Relaxed surfaces of Ba2VO4 (I4/mmm)

Miller indices refer to the conventional cell with roughly a = 4.1 Å, c = 13.0 Å. A slab's termination, or an adsorbate's site, needn't be the most stable one. Unless it was free, the lattice is the bulk crystal's, which may come from another functional.

A (001) slab with H added as an adsorbate (8 Ba, 1 H, 16 O and 4 V atoms, net moment 1 μB), relaxed in r2SCAN+U with the first 10 atoms held:
29
Lattice="5.7083 0 0 0 5.7083 0 0 0 26.0861" pbc="T T F"
Ba 2.851 0.003 6.707
O 5.706 0.002 6.665
O 2.853 2.856 6.665
Ba 5.705 2.857 6.708
V 5.704 0.002 8.513
O 1.424 1.428 8.515
O 4.278 1.426 8.516
V 2.85 2.857 8.513
O 1.425 4.281 8.515
O 4.278 4.283 8.517
Ba 2.85 0.002 10.368
O 5.708 0 10.424
O 2.852 2.854 10.424
Ba 5.705 2.856 10.377
O 5.698 2.859 13
Ba 5.7 0.002 13.202
Ba 2.848 2.856 13.212
O 2.847 0.007 13.268
V 5.7 2.856 14.987
V 2.843 0.002 15.151
O 1.401 1.446 15.179
O 4.288 1.45 15.185
O 1.404 4.273 15.179
O 4.287 4.272 15.183
O 2.841 0.005 16.999
Ba 5.698 0.004 16.955
Ba 2.845 2.857 16.956
O 5.691 2.856 17.726
H 0.017 2.866 18.689

A (001) slab with H added as an adsorbate (8 Ba, 1 H, 16 O and 4 V atoms, net moment 1 μB), relaxed in r2SCAN+U with the first 10 atoms held:
29
Lattice="5.7083 0 0 0 5.7083 0 0 0 26.0861" pbc="T T F"
Ba 2.851 0.003 6.707
O 5.706 0.002 6.665
O 2.853 2.856 6.665
Ba 5.705 2.857 6.708
V 5.704 0.002 8.513
O 1.424 1.428 8.515
O 4.278 1.426 8.516
V 2.85 2.857 8.513
O 1.425 4.281 8.515
O 4.278 4.283 8.517
Ba 2.85 0.003 10.381
O 5.707 0 10.423
O 2.852 2.855 10.422
Ba 5.705 2.856 10.36
O 5.7 2.864 13.019
O 2.847 0.008 13.245
Ba 5.702 0.003 13.23
Ba 2.85 2.86 13.235
V 5.702 2.861 14.896
O 1.436 1.417 15.146
V 2.847 0.006 15.152
O 4.31 1.471 15.185
O 1.384 4.252 15.186
O 4.257 4.306 15.151
Ba 5.701 0.01 16.945
Ba 2.845 2.863 16.946
O 2.844 0.011 16.99
O 5.701 2.866 17.73
H 5.704 2.854 18.694

A (001) slab with H added as an adsorbate (8 Ba, 1 H, 16 O and 4 V atoms, net moment 1 μB), relaxed in r2SCAN+U with the first 10 atoms held:
29
Lattice="5.7083 0 0 0 5.7083 0 0 0 26.0861" pbc="T T F"
Ba 2.851 0.003 6.707
O 5.706 0.002 6.665
O 2.853 2.856 6.665
Ba 5.705 2.857 6.708
V 5.704 0.002 8.513
O 1.424 1.428 8.515
O 4.278 1.426 8.516
V 2.85 2.857 8.513
O 1.425 4.281 8.515
O 4.278 4.283 8.517
Ba 2.851 0.001 10.397
O 5.706 0.001 10.424
O 2.852 2.855 10.425
Ba 5.705 2.856 10.351
O 5.702 2.853 13.079
O 2.85 5.708 13.122
Ba 2.849 2.854 13.207
Ba 5.704 5.708 13.206
V 5.703 2.853 14.924
O 1.392 1.449 15.139
O 4.304 4.256 15.139
V 2.85 0 15.167
O 4.411 1.565 15.228
O 1.287 4.141 15.225
Ba 2.848 2.853 17.036
Ba 5.703 5.707 17.032
O 2.848 5.706 17.116
O 5.701 2.85 17.84
H -0.001 2.863 18.803

A (001) slab (8 Ba, 16 O and 4 V atoms), relaxed in r2SCAN+U with the first 10 atoms held:
28
Lattice="5.7083 0 0 0 5.7083 0 0 0 26.0861" pbc="T T F"
Ba 2.851 0.003 6.707
O 5.706 0.002 6.665
O 2.853 2.856 6.665
Ba 5.705 2.857 6.708
V 5.704 0.002 8.513
O 1.424 1.428 8.515
O 4.278 1.426 8.516
V 2.85 2.857 8.513
O 1.425 4.281 8.515
O 4.278 4.283 8.517
Ba 2.85 0.001 10.378
O 5.707 0.001 10.418
O 2.852 2.855 10.418
Ba 5.705 2.855 10.378
O 2.856 0.009 13.169
Ba 5.703 0 13.208
O 0.001 2.862 13.169
Ba 2.849 2.855 13.208
O 1.421 1.43 15.072
O 4.281 1.434 15.072
V 5.702 2.853 15.074
O 1.429 4.289 15.071
O 4.277 4.283 15.072
V 2.847 5.707 15.074
O 2.856 0.01 16.922
Ba 5.702 0 16.879
O 0.001 2.865 16.922
Ba 2.848 2.854 16.879
